Relaxed structures: P-6m2 WN(10-10) on Fd-3m Si(100)

9 cells of WN(10-10) on 5 of Si(100), with [1-210] along [01-3]; the film is strained by +0.6% and −0.9% in the plane and +0.4% along its normal. The learned potential PET-MAD placed the film on the substrate, for up to three pairs of terminations. DFT then relaxed up to 6 Å on each side of the interface, with the rest of the substrate held and the rest of the film rigid, and the same atoms of each slab alone.

The strained slab of P-6m2 WN(10-10) alone (45 N and 45 W atoms), relaxed in r2SCAN+rVV10:
90
Lattice="3.8403 7.6806 0 -7.6806 3.8403 0 0 0 24" pbc="T T F"
N -1.936 1.06 6.744
N -4.496 2.34 6.743
N -7.056 3.62 6.743
N -0.656 3.62 6.744
N -3.216 4.9 6.743
N -5.776 6.18 6.743
N 0.624 6.18 6.744
N -1.936 7.46 6.743
N -4.496 8.74 6.743
W -0.016 1.698 7.441
W -2.576 2.978 7.441
W -5.137 4.258 7.441
W 1.264 4.258 7.441
W -1.296 5.538 7.441
W -3.856 6.819 7.441
W 2.544 6.818 7.441
W -0.016 8.099 7.441
W -2.576 9.379 7.441
N -1.296 2.342 9.11
N -3.856 3.622 9.11
N -6.416 4.902 9.11
N -0.016 4.902 9.11
N -2.576 6.182 9.11
N -5.136 7.462 9.11
N 1.264 7.462 9.11
N -1.296 8.742 9.11
N -3.856 10.022 9.11
W -0.656 0.422 9.883
W -3.216 1.702 9.883
W -5.776 2.982 9.884
W 0.624 2.982 9.883
W -1.936 4.262 9.884
W -4.496 5.543 9.883
W 1.904 5.542 9.883
W -0.656 6.823 9.883
W -3.216 8.103 9.884
N -1.933 1.06 11.55
N -4.494 2.34 11.55
N -7.054 3.62 11.55
N -0.653 3.62 11.55
N -3.213 4.9 11.55
N -5.774 6.18 11.55
N 0.627 6.18 11.55
N -1.933 7.46 11.55
N -4.494 8.741 11.55
W -0.013 1.7 12.375
W -2.573 2.98 12.375
W -5.134 4.26 12.375
W 1.267 4.26 12.375
W -1.293 5.54 12.375
W -3.854 6.821 12.375
W 2.547 6.821 12.375
W -0.013 8.101 12.375
W -2.573 9.381 12.375
N -1.296 2.342 14.013
N -3.857 3.622 14.013
N -6.417 4.902 14.013
N -0.016 4.902 14.013
N -2.577 6.182 14.013
N -5.137 7.462 14.013
N 1.264 7.462 14.013
N -1.296 8.742 14.013
N -3.857 10.022 14.013
W -0.657 0.423 14.857
W -3.218 1.704 14.857
W -5.778 2.984 14.857
W 0.623 2.984 14.857
W -1.938 4.264 14.857
W -4.498 5.544 14.857
W 1.903 5.544 14.857
W -0.657 6.824 14.857
W -3.218 8.104 14.857
N -1.936 1.061 16.515
N -4.496 2.341 16.515
N -7.057 3.621 16.515
N -0.656 3.621 16.515
N -3.216 4.901 16.515
N -5.777 6.181 16.515
N 0.624 6.181 16.515
N -1.936 7.461 16.515
N -4.496 8.741 16.515
W -0.016 1.7 17.228
W -2.576 2.98 17.228
W -5.136 4.26 17.228
W 1.264 4.26 17.228
W -1.296 5.54 17.228
W -3.856 6.82 17.228
W 2.544 6.82 17.228
W -0.016 8.1 17.228
W -2.576 9.38 17.228
